Relaxed point defects in BaHoCuTe3 (Cmcm)

Each is one defect in a periodic cell, named by the atoms that it adds and removes. Nearby atoms may have rearranged, and its site needn't be the most stable one. Unless it was free, the lattice is the bulk crystal's, which may come from another functional.

Te in place of one Ba atom (Ba7Cu8Ho8Te25, charge -3, atomic moments summing to 0.6 μB), relaxed in r2SCAN:
48
Lattice="-6.6289 -7.4634 0 4.4193 0 11.3692 -11.0481 7.4634 0" pbc="T T T"
Ho -4.449 -0.059 0.009
Ho -13.266 0.007 0.009
Ho -11.059 7.392 0.023
Te -8.836 -5.635 0.543
Te -11.097 2.1 0.646
Te -6.534 2.115 0.623
Te -15.49 1.918 0.681
Ba -10.581 -3.682 2.829
Te -7.226 -3.431 2.817
Te -13.181 -1.08 2.828
Te -0.022 -1.133 2.835
Te -4.501 -1.033 2.825
Te -8.776 -0.675 2.823
Cu -15.445 0.409 2.844
Cu -2.324 0.436 2.835
Cu -11.081 0.641 2.838
Cu -6.477 0.701 2.834
Ba -8.791 3.656 2.846
Ba -2.426 -3.744 2.852
Te -4.443 -5.564 5.013
Te -11.101 2.058 5.042
Te -6.538 2.111 5.039
Te -2.182 1.841 5.101
Ho -4.417 -0.049 5.636
Ho -0.03 -0.082 5.666
Ho -13.287 -0.029 5.655
Ho -8.786 0.064 5.679
Te -2.239 -2.131 6.389
Te -10.977 -2 6.352
Te -6.643 -1.996 6.421
Te -8.836 5.356 6.382
Ba -4.426 -3.78 8.543
Ba -8.779 -3.745 8.488
Cu -2.222 -0.559 8.524
Cu 2.2 -0.562 8.527
Cu -10.989 -0.493 8.521
Cu -6.573 -0.487 8.531
Te -13.255 0.943 8.525
Te 0.002 0.958 8.499
Te -8.811 1.054 8.535
Te -4.38 1.061 8.495
Ba -6.592 3.74 8.5
Ba -0.042 -3.762 8.594
Te -4.373 5.393 10.644
Te 2.196 -2.122 10.663
Te -6.576 -1.985 10.702
Te -2.277 -2.018 10.671
Ho -4.389 0.1 11.329

Te in place of one Ho atom (Ba8Cu8Ho7Te25, charge +1), relaxed in r2SCAN:
48
Lattice="-6.6289 -7.4634 0 4.4193 0 11.3692 -11.0481 7.4634 0" pbc="T T T"
Ho -4.484 -0.01 0.007
Te -8.82 -5.493 0.645
Te -15.495 1.988 0.625
Te -11.05 2.036 0.684
Te -6.641 2.026 0.668
Te -13.24 -1.032 2.824
Te -8.843 -1.024 2.824
Te -4.448 -1.024 2.833
Te 0.012 -0.973 2.793
Cu -11.045 0.501 2.837
Cu -6.644 0.502 2.832
Ba -8.842 3.733 2.848
Ba -6.627 -3.74 2.86
Ba -2.215 -3.704 2.888
Cu -15.378 0.526 2.872
Cu -2.28 0.504 2.879
Ba -4.417 3.728 2.855
Te -4.386 -5.449 5.028
Te -11.072 1.993 5.024
Te -6.639 2.016 4.991
Te -2.218 2.024 5.006
Ho -13.265 -0.054 5.645
Ho -8.831 -0.018 5.669
Ho -4.433 0 5.669
Ho 0 0.038 5.697
Te -11.046 -2.045 6.332
Te -2.194 -2.011 6.328
Te -8.874 5.424 6.307
Te -6.629 -2.028 6.358
Ba -4.426 -3.755 8.492
Cu -10.967 -0.529 8.456
Cu -6.63 -0.524 8.53
Cu -2.218 -0.519 8.521
Cu 2.137 -0.549 8.458
Te -8.818 1.014 8.507
Te -4.427 1.003 8.519
Te -0.015 1.003 8.527
Ba -11.05 3.687 8.457
Ba -6.636 3.721 8.488
Ba -2.216 3.713 8.488
Te -13.262 0.952 8.552
Te -6.623 -2.054 10.686
Te -2.213 -2.054 10.67
Te 2.228 -2.001 10.713
Te -4.442 5.48 10.695
Ho -8.778 0.002 11.342
Ho -4.425 -0.006 11.358
Te -6.632 7.459 11.359

Te in place of one Ho atom (Ba8Cu8Ho7Te25, charge -1), loosely relaxed in r2SCAN:
48
Lattice="-6.6289 -7.4634 0 4.4193 0 11.3692 -11.0481 7.4634 0" pbc="T T T"
Ho -8.842 0.029 0.019
Ho -4.484 0.122 0.044
Ho -13.191 0.2 0.026
Te -8.948 -5.417 0.69
Te -15.326 2.105 0.717
Te -10.964 2.139 0.734
Te -6.7 2.085 0.716
Ba -6.619 -3.875 2.689
Te -13.186 -1.009 2.792
Te 0.015 -0.933 2.756
Cu -15.403 0.514 2.835
Cu -6.642 0.535 2.848
Cu -2.255 0.482 2.827
Ba -4.412 3.718 2.834
Ba -2.199 -3.621 2.94
Te -8.818 -1.031 2.855
Te -4.483 -1.014 2.862
Cu -10.996 0.53 2.855
Ba -8.849 3.86 2.976
Te -4.415 -5.471 5.024
Te -11.053 2.004 5.033
Te -6.633 2.038 5.018
Te -2.202 2.009 5.002
Ho -13.276 -0.05 5.565
Ho -0.001 -0.061 5.57
Ho -8.82 -0.012 5.682
Ho -4.425 0.009 5.675
Te -11.059 -2.007 6.419
Te -6.613 -2.017 6.385
Te -2.259 -2.034 6.387
Te -8.829 5.423 6.428
Te -13.316 1.094 8.372
Ba -2.161 3.646 8.396
Ba -0.07 -3.756 8.487
Cu -6.657 -0.479 8.529
Cu -2.269 -0.488 8.539
Te -4.442 1.03 8.527
Te -0.025 0.97 8.487
Te -8.843 1.07 8.507
Cu -10.953 -0.521 8.612
Ba -6.618 3.697 8.611
Ba -4.48 -3.721 8.672
Cu 2.108 -0.567 8.66
Te -6.596 6.579 10.395
Te -6.64 -1.955 10.699
Te -2.252 -1.996 10.698
Te -3.97 5.334 10.728
Te 1.821 -2.173 10.784

Te in place of one Ho atom (Ba8Cu8Ho7Te25, charge -3), relaxed in r2SCAN:
48
Lattice="-6.6289 -7.4634 0 4.4193 0 11.3692 -11.0481 7.4634 0" pbc="T T T"
Te -10.97 2.005 0.709
Te -6.523 1.983 0.667
Te -9.009 -5.219 0.797
Te -15.521 1.838 0.76
Ba -6.603 -3.844 2.697
Ba -8.805 3.859 2.678
Te -13.206 -0.957 2.842
Te -0.039 -1.023 2.806
Cu -10.939 0.487 2.848
Cu -2.216 0.544 2.82
Ba -11.076 -3.672 2.926
Te -8.763 -1.045 2.851
Te -4.419 -1.013 2.869
Cu -6.61 0.545 2.858
Ba -2.199 -3.786 3.033
Cu -15.512 0.426 2.971
Te -4.445 -5.423 5.043
Te -10.908 2.044 4.96
Te -2.182 2.041 5.024
Te -6.649 2.06 4.996
Ho 0.029 -0.031 5.584
Ho -8.789 -0.017 5.693
Ho -13.183 0.066 5.69
Ho -4.427 0.062 5.665
Te -8.737 5.457 6.319
Te -11.031 -1.994 6.411
Te -6.581 -2.008 6.399
Te -2.262 -1.979 6.36
Cu 2.327 -0.253 8.211
Ba -11.036 3.827 8.327
Te -13.075 1.247 8.367
Ba -8.778 -3.754 8.534
Cu -2.306 -0.475 8.527
Cu -10.939 -0.414 8.545
Cu -6.643 -0.445 8.525
Te -0.009 0.974 8.502
Te -8.78 1.119 8.493
Te -4.443 1.098 8.519
Ba -4.392 -3.78 8.637
Ba -6.659 3.914 8.823
Te 3.21 -0.797 10.529
Te -4.188 5.403 10.625
Te -6.581 -1.956 10.667
Te -2.17 -1.991 10.665
Te 1.642 -2.981 11.208
Ho 0.336 -0.103 11.337
Ho -8.865 0.031 11.332
Ho -4.327 0.02 11.365

Te in place of one Ho atom (Ba8Cu8Ho7Te25, charge -2, atomic moments summing to 0.7 μB), loosely relaxed in r2SCAN:
48
Lattice="-6.6289 -7.4634 0 4.4193 0 11.3692 -11.0481 7.4634 0" pbc="T T T"
Te -15.452 1.934 0.721
Te -10.963 2.018 0.707
Te -6.526 1.983 0.669
Te -9.021 -5.184 0.819
Ba -6.627 -3.821 2.733
Ba -8.809 3.857 2.684
Te -13.212 -0.957 2.823
Te -8.777 -1.034 2.846
Te -0.016 -0.935 2.773
Cu -10.959 0.491 2.845
Cu -2.251 0.573 2.835
Ba -11.076 -3.665 2.928
Te -4.42 -1.015 2.876
Cu -15.482 0.482 2.937
Cu -6.616 0.534 2.856
Ba -2.154 -3.709 3.055
Te -10.94 2.026 4.984
Te -2.185 2.044 5.048
Te -6.654 2.056 4.993
Te -4.413 -5.439 5.051
Ho 0.01 -0.023 5.583
Ho -13.179 0.021 5.656
Ho -8.781 -0.034 5.692
Ho -4.438 0.061 5.672
Te -8.758 5.447 6.332
Te -11.03 -2.013 6.407
Te -6.581 -2.019 6.401
Te -2.26 -1.988 6.35
Cu 2.308 -0.267 8.224
Ba -11.08 3.768 8.29
Te -13.118 1.132 8.437
Cu -6.635 -0.459 8.53
Cu -2.299 -0.484 8.522
Cu -10.924 -0.435 8.536
Te -0.005 0.956 8.507
Te -8.777 1.112 8.49
Te -4.438 1.089 8.521
Ba -8.767 -3.768 8.556
Ba -4.414 -3.78 8.641
Ba -6.654 3.892 8.825
Te 3.262 -0.784 10.559
Te -4.182 5.428 10.636
Te -6.566 -1.961 10.68
Te -2.173 -2.002 10.663
Te 1.598 -2.984 11.089
Ho -8.801 0.007 11.302
Ho 0.303 -0.08 11.365
Ho -4.319 0.02 11.363

Te in place of one Cu atom (Ba8Cu7Ho8Te25, charge +3), loosely relaxed in r2SCAN:
48
Lattice="-6.6289 -7.4634 0 4.4193 0 11.3692 -11.0481 7.4634 0" pbc="T T T"
Ho -13.304 -0.015 0.009
Te -8.748 -5.334 0.615
Te -11.072 2.033 0.627
Te -15.454 2.026 0.687
Te -6.656 2.013 0.716
Ba -6.56 -3.675 2.838
Te -13.302 -1.067 2.832
Te -9.35 -0.962 2.811
Te 0.021 -1.011 2.845
Te -6.621 0.053 2.797
Cu -15.464 0.469 2.845
Cu -1.847 0.766 2.81
Ba -13.228 3.611 2.832
Ba -8.934 3.789 2.845
Te -3.875 -0.885 2.855
Cu -11.385 0.669 2.853
Ba -4.391 3.606 2.856
Te -6.676 1.945 4.938
Te -4.414 -5.426 4.99
Te -2.127 2.082 5.042
Te -11.093 2.054 5.054
Ho -13.325 0.003 5.675
Ho 0.082 -0.017 5.684
Ho -9.069 -0.068 5.773
Ho -4.201 -0.041 5.801
Te -6.595 -1.903 6.203
Te -11.178 -2.099 6.344
Te -8.829 5.394 6.417
Te -2.131 -2.026 6.477
Ba -8.82 -3.676 8.297
Cu -6.605 -0.495 8.431
Ba -4.376 -3.769 8.512
Cu -11.052 -0.553 8.515
Te -13.255 0.969 8.524
Te -8.849 0.985 8.514
Te -4.422 1.074 8.528
Te -0.005 1.058 8.514
Ba -0.004 -3.772 8.632
Cu -2.232 -0.472 8.617
Cu 2.171 -0.507 8.567
Ba -6.655 3.759 8.669
Te -6.712 -2.099 10.566
Te 2.246 -2.028 10.731
Te -4.372 5.378 10.685
Te -2.185 -1.901 10.833
Ho -4.625 -0.09 11.243
Ho 0.202 0.027 11.259
Ho -13.19 0.002 11.36

Te in place of one Cu atom (Ba8Cu7Ho8Te25, charge +1), relaxed in r2SCAN:
48
Lattice="-6.6289 -7.4634 0 4.4193 0 11.3692 -11.0481 7.4634 0" pbc="T T T"
Ho -6.616 -7.461 0.03
Te -6.82 2.221 0.362
Te -11.082 1.978 0.64
Te -8.803 -5.396 0.709
Te -15.493 2.024 0.682
Te -5.878 0.793 2.719
Ba -11.086 -3.588 2.82
Ba -6.616 -3.573 2.838
Te 0.064 -1.111 2.843
Te -13.377 -1.029 2.838
Te -9.031 -0.982 2.829
Cu -15.523 0.494 2.842
Cu -1.9 0.566 2.836
Ba -13.181 3.439 2.849
Te -3.888 -1.22 2.871
Cu -11.217 0.462 2.857
Ba -8.903 3.658 2.853
Te -4.467 -5.44 4.997
Te -2.195 2.057 4.966
Te -11.087 1.968 5.053
Te -6.769 2.092 5.223
Ho -0.004 -0.008 5.646
Ho -8.958 -0.102 5.694
Ho -13.334 -0.022 5.692
Ho -4.312 0 5.766
Te -6.586 -1.985 6.299
Te -11.153 -2.071 6.371
Te -2.203 -2.034 6.418
Te -8.885 5.415 6.441
Ba -8.845 -3.708 8.358
Ba -4.415 -3.757 8.55
Cu -11.051 -0.524 8.514
Cu -6.628 -0.5 8.48
Te -13.284 0.977 8.541
Te -8.857 0.993 8.502
Te -4.442 1.048 8.532
Te -0.02 1.027 8.508
Ba -0.03 -3.779 8.584
Cu -2.257 -0.485 8.55
Cu 2.155 -0.512 8.601
Ba -6.674 3.738 8.631
Te -6.691 -2.055 10.613
Te -2.186 -1.96 10.741
Te 2.192 -2.036 10.735
Te -4.415 5.404 10.664
Ho -4.524 -0.076 11.338
Ho 0.115 0.037 11.292
Ho -8.885 -0.026 11.351

Te in place of one Cu atom (Ba8Cu7Ho8Te25, charge +2, atomic moments summing to 0.6 μB), loosely relaxed in r2SCAN:
48
Lattice="-6.6289 -7.4634 0 4.4193 0 11.3692 -11.0481 7.4634 0" pbc="T T T"
Ho -13.288 0.02 0
Te -6.66 2.207 0.482
Te -8.747 -5.321 0.633
Te -11.086 2.071 0.633
Te -15.464 2.05 0.703
Te -13.309 -1.056 2.826
Te -9.371 -0.997 2.806
Te 0.048 -1.034 2.824
Te -3.827 -0.912 2.833
Te -6.591 -0.151 2.821
Cu -15.459 0.482 2.849
Cu -11.382 0.667 2.839
Cu -1.803 0.756 2.819
Ba -4.443 3.567 2.791
Ba -8.898 3.75 2.785
Ba -6.582 -3.704 2.915
Ba -13.204 3.605 2.88
Te -6.677 1.815 4.877
Te -4.405 -5.449 5.011
Te -2.17 2.05 5.048
Te -11.051 2.013 5.056
Ho -13.299 -0.022 5.681
Ho 0.057 -0.03 5.662
Ho -9.025 -0.152 5.763
Ho -4.26 -0.101 5.773
Te -6.592 -2.018 6.309
Te -11.168 -2.133 6.372
Te -8.827 5.384 6.385
Te -2.154 -2.048 6.484
Ba -8.827 -3.707 8.448
Cu -6.615 -0.49 8.445
Cu -11.055 -0.524 8.489
Cu 2.211 -0.509 8.523
Te -13.25 1.005 8.51
Te -8.842 0.997 8.492
Te 0.013 1.034 8.481
Te -4.443 1.071 8.481
Ba -4.402 -3.746 8.583
Ba 0.009 -3.738 8.65
Cu -2.236 -0.464 8.611
Ba -6.69 3.786 8.694
Te -6.658 -1.983 10.618
Te 2.203 -1.949 10.726
Te -4.406 5.469 10.691
Te -2.191 -1.893 10.842
Ho -4.508 0.051 11.289
Ho 0.086 0.118 11.282
Ho -2.179 -7.422 11.354

Ba in place of one Te atom (Ba9Cu8Ho8Te23, charge +2), loosely relaxed in r2SCAN:
48
Lattice="-6.6289 -7.4634 0 4.4193 0 11.3692 -11.0481 7.4634 0" pbc="T T T"
Ho -4.473 -0.027 0.03
Ho -11.068 7.362 -0.001
Ho -13.194 -0.076 0.066
Ho -8.847 0.007 0.143
Te -8.935 -5.527 0.621
Te -15.384 1.919 0.593
Te -6.638 2.019 0.746
Te -11.028 1.985 0.782
Ba -6.617 -3.796 2.102
Ba -11.069 -3.659 2.792
Ba -2.225 -3.701 2.786
Cu -15.497 0.521 2.814
Cu -2.205 0.537 2.849
Te -13.261 -0.999 2.929
Te -0.028 -0.984 2.879
Cu -11.017 0.484 2.94
Cu -6.613 0.543 2.909
Ba -8.848 3.784 2.886
Te -4.442 -0.975 3.013
Te -8.744 -1.047 3.059
Te -2.071 2.184 4.938
Te -4.429 -5.429 4.99
Te -11.118 2.102 5.041
Te -6.614 2.093 5.063
Ba -6.487 -2.686 5.397
Ho 0.003 -0.022 5.726
Ho -13.239 -0.015 5.756
Ho -8.952 0.267 5.841
Ho -4.259 0.386 5.837
Te -10.931 -1.985 6.441
Te -2.383 -1.955 6.384
Te -8.856 5.458 6.398
Cu -6.63 -0.766 7.947
Cu -2.223 -0.36 8.439
Te -0.014 1.076 8.542
Ba -11.057 3.684 8.501
Cu -11.021 -0.502 8.614
Cu 2.148 -0.489 8.556
Te -13.272 0.975 8.574
Ba -6.628 3.753 8.552
Ba -4.36 -3.762 8.735
Te -8.792 1.011 8.651
Te -4.469 1.031 8.679
Ba -2.274 3.737 8.767
Te -2.208 -1.95 10.607
Te -6.575 -1.989 10.652
Te 2.146 -2.05 10.705
Te -4.436 5.409 10.776

Ba in place of one Te atom (Ba9Cu8Ho8Te23, charge +4), loosely relaxed in r2SCAN:
48
Lattice="-6.6289 -7.4634 0 4.4193 0 11.3692 -11.0481 7.4634 0" pbc="T T T"
Ho -13.367 -0.202 0.047
Ho -8.752 -0.081 0.129
Te -15.434 1.895 0.503
Te -11.064 1.853 0.608
Te -8.9 -5.517 0.667
Te -6.625 1.992 0.723
Ba -6.555 -3.758 2.198
Ba -13.308 3.786 2.568
Ba -11.071 -3.688 2.821
Cu -11.092 0.474 2.833
Cu -6.608 0.461 2.816
Cu -15.493 0.56 2.772
Ba -8.867 3.712 2.813
Te -13.309 -1.039 2.894
Te 0 -0.995 2.864
Cu -2.066 0.619 2.93
Te -8.774 -1.069 3.028
Te -4.351 -0.898 3.022
Te -4.466 -5.317 4.928
Te -11.319 2.198 4.875
Te -1.813 2.454 4.929
Te -6.624 1.733 5.147
Ho -9.319 0.333 5.643
Ba -6.323 -2.155 5.679
Ho -13.368 0.004 5.684
Ho 0.067 0.007 5.676
Ho -3.862 0.61 5.665
Te -2.449 -1.945 6.346
Te -8.887 5.42 6.317
Te -10.976 -2.048 6.36
Ba -6.68 3.711 8.449
Cu -2.191 -0.468 8.465
Cu 2.187 -0.54 8.491
Te -13.209 0.871 8.523
Te -8.864 0.881 8.503
Te -4.463 0.93 8.534
Te -0.005 1.014 8.524
Ba -11.068 3.676 8.47
Cu -11.024 -0.67 8.604
Ba -4.222 -4.012 8.846
Ba -2.351 3.575 8.85
Cu -6.659 0.281 9.677
Te -6.578 -2.116 10.622
Te 2.143 -2.08 10.646
Te -2.157 -2.01 10.625
Te -4.538 5.288 10.754
Ho -0.011 -0.036 11.366
Ho -6.683 7.346 11.353

Ba in place of one Te atom (Ba9Cu8Ho8Te23, charge +3, atomic moments summing to 0.4 μB), loosely relaxed in r2SCAN:
48
Lattice="-6.6289 -7.4634 0 4.4193 0 11.3692 -11.0481 7.4634 0" pbc="T T T"
Ho -4.448 -0.005 0.013
Ho -13.223 -0.086 0.054
Ho -8.835 -0.017 0.123
Te -15.397 1.927 0.539
Te -8.904 -5.505 0.657
Te -11.027 1.966 0.748
Te -6.644 2.017 0.718
Ba -6.581 -3.758 2.108
Ba -2.252 -3.667 2.685
Ba -11.091 -3.681 2.82
Cu -6.62 0.471 2.822
Cu -15.486 0.555 2.784
Te -13.286 -1.001 2.904
Te 0.002 -0.981 2.866
Cu -11.06 0.491 2.92
Cu -2.1 0.613 2.914
Ba -8.853 3.767 2.862
Te -8.777 -1.066 3.038
Te -4.359 -0.885 3.013
Te -1.868 2.374 4.926
Te -4.455 -5.358 4.953
Te -11.249 2.172 4.98
Te -6.616 1.824 5.112
Ba -6.352 -2.37 5.504
Ho -13.33 -0.007 5.715
Ho 0.058 -0.013 5.704
Ho -9.212 0.285 5.726
Ho -3.957 0.532 5.719
Te -11.019 -2.031 6.398
Te -2.406 -1.958 6.352
Te -8.87 5.425 6.37
Cu 2.182 -0.518 8.526
Cu -2.237 -0.416 8.45
Te -13.255 0.952 8.547
Te -0.021 1.032 8.542
Ba -11.052 3.682 8.521
Cu -6.684 -0.657 8.58
Cu -11.047 -0.557 8.587
Te -8.81 0.916 8.575
Te -4.521 0.925 8.603
Ba -6.662 3.728 8.557
Ba -2.308 3.634 8.819
Ba -4.336 -3.877 8.85
Te -2.185 -1.958 10.632
Te 2.151 -2.037 10.69
Te -6.595 -2.09 10.762
Te -4.467 5.397 10.765
Ho -6.654 7.387 11.361

Ba in place of one Ho atom (Ba9Cu8Ho7Te24, charge -1), relaxed in r2SCAN:
48
Lattice="-6.6289 -7.4634 0 4.4193 0 11.3692 -11.0481 7.4634 0" pbc="T T T"
Ba -0.007 -0.001 0.001
Ho -4.441 -0.025 0.055
Te -11.019 2.035 0.677
Te -6.645 2.008 0.698
Te -9.051 -5.335 0.813
Te -15.27 2.139 0.758
Ba -6.631 -3.779 2.799
Te -13.268 -1.018 2.765
Te -8.818 -1.049 2.829
Cu -11.025 0.464 2.805
Cu -6.62 0.495 2.842
Ba -8.844 3.751 2.807
Ba -2.166 -3.676 2.913
Te -4.44 -1.049 2.891
Cu -15.451 0.535 2.864
Cu -2.241 0.488 2.902
Ba -4.456 3.772 2.927
Te 0.012 -1.028 3.043
Te -4.433 -5.413 5.015
Te -11.027 1.988 4.952
Te -6.65 2.014 5.003
Te -2.201 2.033 5.051
Ho -13.282 -0.023 5.581
Ho -8.841 -0.023 5.659
Ho -4.42 0.023 5.704
Ho 0.02 0.022 5.779
Te -11.061 -2.04 6.312
Te -8.829 5.413 6.344
Te -6.611 -2.011 6.358
Te -2.235 -1.992 6.412
Te -13.271 1.025 8.321
Ba -8.789 -3.777 8.429
Cu -11.021 -0.49 8.455
Cu -6.641 -0.495 8.524
Cu 2.191 -0.533 8.491
Te -8.821 1.048 8.472
Te -4.443 1.049 8.535
Ba -11.084 3.679 8.452
Ba -4.429 -3.752 8.556
Cu -2.237 -0.464 8.555
Te 0.005 1.018 8.592
Ba -6.641 3.774 8.564
Te -4.213 5.338 10.549
Te 2.006 -2.138 10.6
Te -6.618 -2.01 10.665
Te -2.242 -2.032 10.684
Ho -8.816 0.027 11.306
Ho -4.423 -0.002 11.367

Ba in place of one Cu atom (Ba9Cu7Ho8Te24, charge +1), loosely relaxed in r2SCAN:
48
Lattice="-6.6289 -7.4634 0 4.4193 0 11.3692 -11.0481 7.4634 0" pbc="T T T"
Ho -13.297 -0.023 0.027
Te -6.673 2.179 0.342
Te -8.789 -5.379 0.65
Te -11.045 2.031 0.64
Te -15.454 2.036 0.68
Ba -6.592 -3.785 2.839
Te -9.386 -1.277 2.848
Te -3.879 -1.17 2.836
Te 0.045 -1.013 2.822
Ba -6.669 0.159 2.82
Cu -15.464 0.486 2.845
Cu -11.198 0.606 2.842
Cu -1.983 0.642 2.837
Ba -13.157 3.546 2.842
Ba -4.557 3.511 2.823
Ba -8.858 3.813 2.838
Te -13.292 -1.008 2.86
Te -4.405 -5.417 4.997
Te -11.036 2.047 5.041
Te -2.165 2.071 5.018
Te -6.653 2.151 5.299
Ho 0.058 0.001 5.649
Ho -13.293 0.013 5.702
Ho -8.995 -0.018 5.803
Ho -4.235 -0.02 5.762
Te -6.602 -1.938 6.219
Te -11.12 -2.021 6.405
Te -8.849 5.451 6.398
Te -2.133 -2.021 6.461
Ba -8.851 -3.717 8.428
Cu -6.616 -0.498 8.439
Ba -4.405 -3.711 8.526
Cu -11.06 -0.471 8.528
Cu 2.196 -0.46 8.529
Te -4.418 1.026 8.523
Te -13.262 1.058 8.527
Te 0.004 1.059 8.475
Ba 0.012 -3.74 8.613
Cu -2.218 -0.487 8.61
Te -8.843 1.013 8.568
Ba -6.639 3.724 8.553
Te -6.689 -2.041 10.582
Te 2.256 -2.011 10.662
Te -4.423 5.441 10.667
Te -2.194 -1.928 10.832
Ho 0.166 0.033 11.239
Ho -13.214 0.013 11.35
Ho -4.594 -0.046 11.274

Ho in place of one Te atom (Ba8Cu8Ho9Te23, charge +1, atomic moments summing to 1.2 μB), loosely relaxed in r2SCAN:
48
Lattice="-6.6289 -7.4634 0 4.4193 0 11.3692 -11.0481 7.4634 0" pbc="T T T"
Ho -11.05 7.34 0.001
Ho -13.163 -0.152 0.067
Ho -4.51 -0.109 0.068
Ho -8.84 -0.11 0.164
Te -15.339 1.899 0.559
Te -8.972 -5.623 0.682
Te -10.992 1.905 0.811
Te -6.669 1.936 0.756
Ba -6.622 -3.903 2.115
Ba -11.104 -3.674 2.803
Cu -15.523 0.601 2.841
Ba -13.253 3.748 2.795
Te -0.017 -0.935 2.918
Cu -6.638 0.494 2.944
Ba -8.84 3.787 2.874
Te -13.296 -0.946 2.962
Cu -10.967 0.436 2.994
Cu -2.208 0.58 2.999
Te -8.661 -1.207 3.085
Te -4.489 -1.055 3.083
Te -4.556 -5.224 4.999
Te -11.078 2.095 5.038
Te -6.633 2.12 5.025
Te -2.019 2.355 5.023
Ho -6.477 -2.54 5.223
Ho -13.249 0.066 5.778
Ho -8.899 0.112 5.779
Ho -0.004 0.064 5.779
Ho -4.246 0.368 5.794
Te -2.289 -1.928 6.349
Te -11.106 -1.957 6.427
Te -8.874 5.525 6.401
Cu -6.518 -0.662 7.324
Ba -8.854 -3.681 8.546
Cu -2.22 -0.398 8.452
Ba -11.02 3.646 8.47
Ba -6.637 3.716 8.511
Ba -4.451 -3.682 8.588
Cu -11.07 -0.468 8.591
Cu 2.164 -0.496 8.6
Te -8.72 0.87 8.605
Te -13.308 1.044 8.607
Te -0.019 1.039 8.636
Te -4.496 0.93 8.671
Te -2.214 -2.055 10.587
Te 2.173 -2.096 10.723
Te -4.431 5.372 10.726
Te -6.582 -2.152 10.835

Ho in place of one Te atom (Ba8Cu8Ho9Te23, charge +3), relaxed in r2SCAN:
48
Lattice="-6.6289 -7.4634 0 4.4193 0 11.3692 -11.0481 7.4634 0" pbc="T T T"
Ho -4.497 -0.087 0.015
Ho -11.065 7.327 0.014
Ho -13.153 -0.197 0.096
Ho -8.857 -0.137 0.141
Te -15.32 1.848 0.552
Te -8.97 -5.611 0.696
Te -11.001 1.894 0.79
Te -6.685 1.916 0.77
Ba -6.587 -3.895 2.042
Ba -13.251 3.772 2.72
Ba -4.479 3.74 2.823
Te 0.025 -0.956 2.932
Cu -6.628 0.42 2.896
Cu -15.502 0.614 2.882
Ba -8.855 3.716 2.904
Te -13.338 -0.997 2.989
Cu -11.235 0.549 2.988
Cu -1.968 0.702 2.997
Te -8.693 -1.212 3.114
Te -4.447 -1.043 3.085
Te -4.554 -5.141 4.982
Te -11.183 2.156 5.047
Te -1.918 2.434 5.028
Ho -6.474 -2.295 5.055
Te -6.628 1.864 5.136
Ho -13.329 0.065 5.789
Ho 0.066 0.069 5.767
Ho -9.163 0.169 5.786
Ho -4.012 0.398 5.791
Te -11.11 -2.023 6.419
Te -2.218 -1.929 6.37
Te -8.86 5.49 6.425
Cu -6.553 -0.439 7.122
Cu -2.202 -0.371 8.45
Ba -11.012 3.612 8.527
Ba -4.41 -3.669 8.59
Cu -11.068 -0.544 8.585
Cu 2.162 -0.502 8.608
Te -8.711 0.79 8.592
Te -4.535 0.882 8.637
Te -13.3 1.014 8.615
Te 0.002 1.077 8.616
Ba -6.656 3.685 8.577
Ba -2.277 3.729 8.706
Te -2.2 -2.029 10.577
Te 2.151 -2.09 10.737
Te -4.455 5.356 10.767
Te -6.574 -2.197 10.86

Ho in place of one Te atom (Ba8Cu8Ho9Te23, charge +5), loosely relaxed in r2SCAN:
48
Lattice="-6.6289 -7.4634 0 4.4193 0 11.3692 -11.0481 7.4634 0" pbc="T T T"
Ho -13.332 -0.266 0.091
Ho -8.726 -0.104 0.109
Te -15.388 1.821 0.507
Te -8.927 -5.537 0.635
Te -11.048 1.811 0.629
Te -6.626 1.996 0.754
Ba -6.536 -3.9 2.156
Ba -13.307 3.744 2.57
Cu -6.56 0.418 2.742
Cu -15.468 0.547 2.839
Ba -8.913 3.722 2.786
Ba -4.426 3.723 2.823
Te -13.327 -1.101 2.933
Te -0.016 -0.97 2.869
Cu -11.299 0.532 2.858
Te -4.275 -0.891 3.026
Cu -1.968 0.759 2.956
Te -8.696 -1.164 3.079
Te -4.467 -5.25 4.93
Ho -6.388 -1.566 4.888
Te -11.298 2.181 4.9
Te -8.397 -4.907 4.974
Te -6.612 1.366 5.265
Ho -13.434 0.026 5.698
Ho 0.128 0.031 5.673
Ho -9.471 0.182 5.774
Ho -3.693 0.588 5.836
Te -8.893 5.389 6.338
Te -11.159 -2.123 6.368
Te -2.353 -1.941 6.367
Cu 2.178 -0.554 8.502
Cu -2.206 -0.47 8.521
Te -13.255 0.905 8.536
Te -0.014 1.018 8.518
Ba -11.073 3.641 8.508
Cu -11.08 -0.665 8.583
Te -8.87 0.819 8.553
Te -4.404 1.028 8.647
Ba -6.714 3.689 8.552
Ba -4.316 -3.905 8.655
Ba -2.263 3.725 8.738
Cu -6.631 0.216 9.677
Te -2.174 -2.052 10.635
Te -6.533 -2.139 10.733
Te 2.12 -2.086 10.672
Te -4.526 5.271 10.743
Ho -0.027 -0.039 11.281
Ho -6.685 7.325 11.338
